Relaxed structures: Fm-3m Pt(111) on P42/mnm TaO2(100)

4 cells of Pt(111) on 2 of TaO2(100), with [1-10] along [001]; the film is strained by +2.7% and +2.5% in the plane and −3.1% along its normal. The learned potential PET-MAD placed the film on the substrate, for up to three pairs of terminations. DFT then relaxed up to 6 Å on each side of the interface, with the rest of the substrate held and the rest of the film rigid, and the same atoms of each slab alone.

The interface (O20Pt24Ta10), relaxed in r2SCAN+rVV10:
54
Lattice="-5.7068 0 0 -2.8534 -4.948 0 0 0 38.4" pbc="T T F"
O -7.13 -4.563 7.19
O -4.277 -4.563 7.19
Ta -5.702 -0.053 8.426
Ta -2.848 -0.053 8.426
O -4.277 -1.332 9.119
O -1.424 -1.332 9.119
O -5.711 -3.665 9.777
O -2.858 -3.665 9.777
Ta -7.134 -2.494 10.803
Ta -4.281 -2.494 10.803
O -5.711 -1.332 11.772
O -2.858 -1.332 11.772
O -7.136 -3.845 12.224
O -4.283 -3.845 12.224
Ta -2.853 0 13.269
Ta 0 0 13.269
O -4.294 -1.156 14.018
O -1.415 -1.156 14.019
O -5.71 -3.512 14.732
O -2.856 -3.504 14.683
Ta -4.239 -2.515 15.849
Ta -1.474 -2.515 15.85
O -2.855 -1.099 15.941
O -5.709 -1.212 16.06
O -7.141 -4.15 17.048
O -4.28 -4.15 17.048
O -4.236 -1.759 17.806
O -1.474 -1.758 17.806
Ta -5.709 -0.354 18.029
Ta -2.856 -0.316 18.002
Pt -7.133 -4.519 20.143
Pt -4.284 -4.516 20.143
Pt -5.706 -2 20.305
Pt -2.852 -2.018 20.309
Pt -7.127 -2.956 22.481
Pt -4.276 -2.956 22.482
Pt -2.846 -0.454 22.519
Pt -5.7 -0.449 22.518
Pt -5.713 -3.779 24.682
Pt -2.859 -3.78 24.685
Pt -4.286 -1.31 24.719
Pt -1.432 -1.309 24.719
Pt -7.156 -4.603 26.87
Pt -4.303 -4.603 26.87
Pt -5.73 -2.129 26.87
Pt -2.876 -2.129 26.87
Pt -7.154 -2.956 29.046
Pt -4.3 -2.956 29.046
Pt -5.727 -0.482 29.046
Pt -2.874 -0.482 29.046
Pt -5.723 -3.783 31.261
Pt -2.87 -3.783 31.261
Pt -4.296 -1.309 31.261
Pt -1.443 -1.309 31.261

The strained slab of Fm-3m Pt(111) alone (Pt24), relaxed in r2SCAN+rVV10:
24
Lattice="-5.7068 0 0 -2.8534 -4.948 0 0 0 24" pbc="T T F"
Pt -7.094 -4.566 6.543
Pt -4.24 -4.566 6.543
Pt -5.667 -2.092 6.543
Pt -2.813 -2.092 6.543
Pt -7.097 -2.918 8.76
Pt -4.243 -2.918 8.76
Pt -5.67 -0.444 8.76
Pt -2.816 -0.444 8.76
Pt -5.692 -3.755 10.927
Pt -2.839 -3.755 10.927
Pt -4.265 -1.281 10.927
Pt -1.412 -1.281 10.927
Pt -7.124 -4.582 13.089
Pt -4.27 -4.582 13.089
Pt -5.697 -2.108 13.089
Pt -2.844 -2.108 13.089
Pt -7.121 -2.935 15.265
Pt -4.268 -2.935 15.265
Pt -5.694 -0.461 15.265
Pt -2.841 -0.461 15.265
Pt -5.691 -3.762 17.48
Pt -2.837 -3.762 17.48
Pt -4.264 -1.288 17.48
Pt -1.411 -1.288 17.48
